Relaxed structures: BaRu on amorphous ZrO2

The learned potential PET-MAD made the oxide and the electrode by melting and quenching. DFT then relaxed the atoms toward forces of 0.1 eV/Å.

A periodic stack of oxide and electrode (Ba16O84Ru16Zr42), relaxed in r2SCAN:
158
Lattice="10.5 0 0 0 10.5 0 0 0 25.3954" pbc="T T T"
Zr 7.737 2.804 0.066
O 3.857 3.6 0.096
Zr 7.959 9.645 0.05
Zr 6.057 6.559 0.167
O 0.539 1.351 0.427
Zr 1.956 2.842 0.726
O 4.063 6.844 0.684
O 8.323 1.019 0.768
O 5.824 1.937 0.839
O 6.471 4.643 1.048
O 1.786 7.675 1.325
O 7.796 7.064 1.439
O 9.372 9.351 1.555
O 6.528 9.682 1.622
O 2.039 4.742 1.758
Zr 4.916 3.566 1.868
O 3.408 1.836 2.036
Zr 8.473 5.21 2.043
Zr 9.8 1.102 2.109
O 8.658 3.109 2.128
O 3.692 9.533 2.124
Zr 5.229 0.493 2.503
O 0.868 2.5 2.622
Zr 0.156 8.121 2.568
O 10.224 6.058 2.726
Zr 3.544 7.652 2.725
O 5.613 7.275 2.78
Zr 7.29 8.498 3.144
O 0.632 10.338 3.203
O 5.772 2.33 3.403
O 4.495 4.628 3.528
Zr 1.111 4.474 3.683
O 7.372 4.913 3.737
O 8.656 0.848 3.807
Zr 2.168 1.193 3.752
O 1.759 8.038 3.856
O 9.223 8.515 4.111
O 6.321 10.042 4.107
Zr 8.17 2.896 4.33
O 3.986 0.69 4.517
O 2.485 3.065 4.563
O 9.982 3.772 4.578
Zr 5.659 6.017 4.565
O 3.947 7.178 4.728
O 7.105 7.398 5.019
Zr 4.63 3.055 5.232
Zr 9.981 10.309 5.227
O 1.551 5.513 5.355
O 1.367 0.666 5.609
Zr 7.196 0.548 5.728
Zr 2.083 7.415 5.735
O 6.616 2.582 5.856
O 9.116 1.565 6.069
O 5.187 4.823 6.106
Zr 8.74 7.63 6.273
O 0.25 8.218 6.31
Zr 3.801 0.096 6.567
O 8.426 9.544 6.623
Ba 0.911 2.97 6.771
O 3.812 2.177 6.855
O 2.961 8.79 6.937
O 5.677 10.435 7.144
Ba 7.094 4.476 7.808
O 7.965 6.903 7.887
Ba 1.242 9.077 9.089
Ba 6.816 9.121 9.215
Ba 4.046 1.732 9.867
Ba 3.968 6.04 11.263
Ba 0.745 3.129 11.448
Ru 3.73 9.5 11.509
Ba 9.029 6.827 11.755
Ba 7.307 2.486 12.006
Ru 9.996 10.045 12.098
Ru 1.4 8.437 12.269
Ru 2.012 0.42 12.415
Ru 5.442 0.08 12.614
Ru 7.758 9.743 12.87
Ru 3.908 2.267 13.145
Ru 6.135 7.988 13.073
Ru 9.96 1.408 13.726
Ru 2.188 6.487 13.673
Ru 3.815 8.318 13.668
Ru 2.539 4.156 13.928
Ru 3.758 0.154 14.49
Ru 1.685 1.833 14.452
Ru 7.857 0.978 14.643
Ba 5.583 4.697 14.788
Ba 10.137 4.663 14.965
Ba 0.358 9.168 14.99
Ru 5.62 1.329 15.529
Ba 6.526 8.852 16.032
Ba 2.81 6.917 17.006
Ba 2.982 2.706 17.105
Ba 9.693 1.534 17.253
Zr 6.263 1.527 18.1
O 7.775 0.104 18.413
O 7.716 2.974 18.432
O 5.128 6.963 18.476
O 2.842 5.008 18.897
O 4.841 2.838 19.131
Zr 4.878 5.041 19.201
O 1.106 7.175 19.195
O 0.048 10.362 19.338
O 5.192 0.126 19.44
O 0.025 3.182 19.532
O 7.444 8.155 19.728
Zr 5.365 8.586 19.732
Zr 0.981 5.182 19.763
O 9.365 5.507 19.797
Zr 8.456 3.556 20.147
Zr 8.616 9.931 20.108
O 2.507 0.387 20.167
O 3.419 8.252 20.255
Zr 1.391 8.898 20.269
O 6.747 5.205 20.357
Zr 0.785 1.525 20.654
Zr 4.135 1.569 20.681
O 2.464 2.837 20.804
O 9.011 1.502 20.895
Zr 8.275 6.691 20.931
O 9.747 8.321 20.967
O 6.673 2.647 21.178
O 4.343 5.345 21.191
O 5.555 7.945 21.658
O 7.303 10.082 21.716
O 0.892 4.988 21.805
O 1.663 7.788 22.004
O 0.62 10.301 21.988
Zr 3.586 7.061 22.097
O 8.356 4.479 22.179
Zr 5.998 4.384 22.285
O 4.805 0.641 22.39
Zr 7.622 1.45 22.53
O 0.638 2.393 22.491
O 4.306 3.116 22.571
Zr 2.312 3.692 22.755
O 8.99 6.853 22.864
Zr 0.018 8.301 23.104
Zr 5.649 9.421 23.181
O 3.001 5.599 23.483
Zr 9.84 5.043 23.579
O 3.997 8.277 23.635
Zr 0.417 0.878 23.837
O 6.49 2.908 23.81
O 5.994 5.714 23.784
O 9.017 2.109 23.904
O 9.365 9.802 23.959
O 6.809 0.377 24.154
O 2.501 1.894 24.183
Zr 4.651 1.799 24.33
O 0.396 6.685 24.423
O 1.369 9.523 24.408
O 1.082 4.133 24.574
O 6.689 8.264 24.591
O 4.393 10.395 24.904
O 8.827 4.637 25.311
Zr 2.166 5.951 25.319
Zr 2.98 8.947 25.348

A periodic stack of oxide and electrode (Ba16O84Ru16Zr42), relaxed in r2SCAN:
158
Lattice="10.5 0 0 0 10.5 0 0 0 25.4411" pbc="T T T"
O 3.798 2.591 0.044
Zr 8.415 8.921 0.119
O 2.313 0.497 0.352
Zr 9.473 3.999 0.525
Zr 6.467 5.875 0.488
O 7.692 2.595 0.589
O 4.619 9.491 0.559
O 0.415 5.423 0.793
O 1.006 2.99 0.894
Zr 5.622 2.623 1.026
O 6.992 7.874 1.105
O 1.988 8.289 1.082
O 9.627 7.942 1.29
O 4.688 6.62 1.355
O 0.086 0.263 1.679
O 7.565 10.216 1.713
O 2.817 4.617 1.769
O 8.093 5.552 1.829
O 5.825 4.433 2.039
Zr 8.861 1.345 2.127
Zr 0.962 6.78 2.07
Zr 1.973 10.089 2.102
O 4.779 1.167 2.157
Zr 5.671 9.571 2.31
O 9.515 3.384 2.582
Zr 1.437 3.46 2.905
Zr 8.269 7.437 2.938
O 7.058 2.238 3.093
Zr 4.197 5.467 3.116
O 2.812 7.067 3.137
O 1.999 1.451 3.269
Zr 7.547 4.215 3.358
O 3.672 9.656 3.399
O 10.26 7.381 3.572
O 6.213 7.996 3.593
O 1.083 5.242 3.752
O 3.538 3.508 3.994
Zr 4.074 1.324 4.148
O 5.968 0.057 4.227
O 9.3 1.025 4.248
O 1.205 9.543 4.163
O 8.262 5.917 4.359
O 5.89 4.875 4.514
O 8.441 8.743 4.622
Zr 3.094 8.029 4.866
Zr 7.389 1.455 5.018
Zr 0.882 1.033 5.137
O 0.783 3.069 5.088
O 3.864 6.127 5.152
Zr 10.35 8.576 5.25
O 7.937 3.395 5.359
Zr 6.559 8.83 5.535
O 5.287 2.232 5.564
O 2.811 0.851 5.71
Zr 0.976 5.035 5.786
Zr 4.527 4.157 5.946
O 1.375 7.329 5.933
O 4.567 8.677 6.146
Zr 7.748 5.324 6.217
O 7.192 0.049 6.53
O 0.092 10.196 6.503
O 7.137 7.239 6.685
O 2.603 4.465 6.822
O 9.736 5.331 6.801
O 6.028 4.712 7.276
Ba 4.589 0.584 7.749
Ba 5.08 7 8.374
Ba 8.419 1.007 8.759
Ba 1.15 9.135 8.916
Ru 5.761 3.344 8.996
Ba 2.598 3.747 9.369
Ba 8.59 5.611 9.835
Ru 5.189 1.711 10.607
Ru 6.197 10.052 10.688
Ru 0.748 1.428 10.766
Ru 3.048 0.676 10.872
Ru 4.006 8.82 10.871
Ru 10.345 3.589 11.449
Ru 8.377 8.827 11.363
Ru 6.065 7.674 11.57
Ru 10.398 9.914 11.702
Ru 2.098 9.315 12.288
Ba 5.58 4.712 12.351
Ba 8.09 1.665 12.531
Ba 1.231 6.527 12.536
Ru 8.059 6.876 12.813
Ru 9.101 4.743 13.081
Ba 1.664 2.132 13.494
Ba 5.16 9.722 13.64
Ba 9.707 8.937 14.842
Ru 9.646 5.809 15.105
Ba 6.667 6.469 16.564
Ba 9.341 2.879 16.873
Ba 2.023 5.876 17.07
Ru 9.425 6.557 17.337
Ba 2.662 10.311 17.701
Ru 9.27 8.965 17.958
O 0.938 1.591 18.33
O 8.399 0.378 18.5
O 0.551 4.259 18.644
O 3.453 4.323 18.725
O 5.09 6.799 18.835
O 2.213 7.738 18.883
O 5.073 9.583 19.107
O 3.561 1.735 19.404
O 7.115 4.446 19.428
Zr 7.148 9.617 19.435
O 9.013 2.652 19.545
Zr 1.95 3.081 19.524
Zr 9.296 5.047 19.459
Zr 10.116 0.796 19.591
Zr 0.254 7.973 19.633
Zr 5.075 4.938 19.657
Zr 3.882 7.902 20.08
O 6.509 1.016 20.414
O 2.851 9.843 20.373
Zr 4.505 0.607 20.648
O 9.81 6.536 20.85
Zr 7.426 2.823 20.87
O 0.89 1.832 20.97
O 0.094 9.625 21.039
O 5.389 3.577 21.159
O 1.677 4.259 21.219
O 4.189 6.043 21.222
O 7.84 8.96 21.227
O 5.029 8.843 21.608
O 9.03 4.148 21.685
O 2.145 7.686 21.714
O 8.714 1.245 22.134
O 7.005 6.148 22.231
Zr 2.102 9.701 22.268
Zr 0.26 3.125 22.414
Zr 2.314 5.775 22.437
O 3.649 0.733 22.56
Zr 9.246 9.84 22.617
Zr 6.476 8.151 22.702
O 6.944 3.091 22.938
Zr 5.553 4.686 22.943
Zr 9.045 5.92 22.859
O 3.592 4.38 23.26
O 0.443 5.166 23.26
O 0.62 10.417 23.437
O 8.927 7.954 23.62
O 7.163 9.795 23.698
O 1.596 2.642 23.874
O 3.195 9.122 23.912
Zr 7.682 1.64 24.086
O 9.578 2.776 24.205
O 5.494 7.01 24.232
O 2.588 6.193 24.54
Zr 3.955 0.532 24.631
O 8.266 5.356 24.666
O 9.114 0.223 24.847
O 5.841 1.26 24.874
O 5.697 4.306 24.932
Zr 2.488 4.055 25.148
Zr 0.447 1.289 25.197
Zr 3.678 7.694 25.317
